Relaxed crystal structures

NaPr2Br6 (P-3), relaxed in r2SCAN+rVV10:
{"group": "P-3", "cell": {"a": 8.436, "c": 4.072}, "sites": [["Na", "1a", 0, 0, 0], ["Pr", "2d", "1/3", "2/3", 0.2486], ["Br", "6g", 0.3801, 0.0814, 0.2506]]}

Cs2LiPrBr6 (Fm-3m), relaxed in r2SCAN+rVV10:
{"group": "Fm-3m", "cell": {"a": 11.158}, "sites": [["Cs", "8c", 0.25, 0.25, 0.25], ["Li", "4b", 0.5, 0.5, 0.5], ["Pr", "4a", 0, 0, 0], ["Br", "24e", 0.2581, 0, 0]]}

PrBr (P63/mmc), relaxed in r2SCAN+rVV10:
{"group": "P6_3/mmc", "cell": {"a": 3.743, "c": 9.347}, "sites": [["Pr", "2c", "1/3", "2/3", 0.25], ["Br", "2a", 0, 0, 0]]}

PrTeBr (P4/nmm), relaxed in r2SCAN+rVV10:
{"group": "P4/nmm", "origin": 1, "cell": {"a": 4.625, "c": 8.379}, "sites": [["Br", "2a", 0, 0, 0], ["Pr", "2c", 0, 0.5, 0.2512], ["Te", "2c", 0, 0.5, 0.6369]]}

SrPrTeBr3 (P4mm), relaxed in r2SCAN+rVV10:
{"group": "P4mm", "cell": {"a": 4.679, "c": 8.265}, "sites": [["Br", "2c", 0.5, 0, 0], ["Pr", "1a", 0, 0, 0.2487], ["Te", "1b", 0.5, 0.5, 0.3627], ["Br", "1a", 0, 0, 0.6332], ["Sr", "1b", 0.5, 0.5, 0.7537]]}

LiPrBr2 (P63/mmc), relaxed in r2SCAN+rVV10:
{"group": "P6_3/mmc", "cell": {"a": 3.789, "c": 15.488}, "sites": [["Li", "2a", 0, 0, 0], ["Pr", "2d", "2/3", "1/3", 0.25], ["Br", "4f", "1/3", "2/3", 0.1012]]}

Li2PrBr3 (R3m), relaxed in r2SCAN+rVV10:
{"group": "R3m", "cell": {"a": 3.804, "c": 32.644}, "sites": [["Pr", "3a", 0, 0, 0], ["Li", "3a", 0, 0, 0.4517], ["Li", "3a", 0, 0, 0.8815], ["Br", "3a", 0, 0, 0.737], ["Br", "3a", 0, 0, 0.5966], ["Br", "3a", 0, 0, 0.1666]]}

Li2PrIBr2 (R3m), relaxed in r2SCAN+rVV10:
{"group": "R3m", "cell": {"a": 3.924, "c": 33.191}, "sites": [["Pr", "3a", 0, 0, 0], ["Li", "3a", 0, 0, 0.4471], ["Li", "3a", 0, 0, 0.8739], ["Br", "3a", 0, 0, 0.7346], ["I", "3a", 0, 0, 0.595], ["Br", "3a", 0, 0, 0.1608]]}

Li2PrBr3 (R3m), relaxed in r2SCAN:
{"group": "R3m", "cell": {"a": 3.826, "c": 32.879}, "sites": [["Pr", "3a", 0, 0, 0], ["Li", "3a", 0, 0, 0.4517], ["Li", "3a", 0, 0, 0.8816], ["Br", "3a", 0, 0, 0.7369], ["Br", "3a", 0, 0, 0.5968], ["Br", "3a", 0, 0, 0.1666]]}
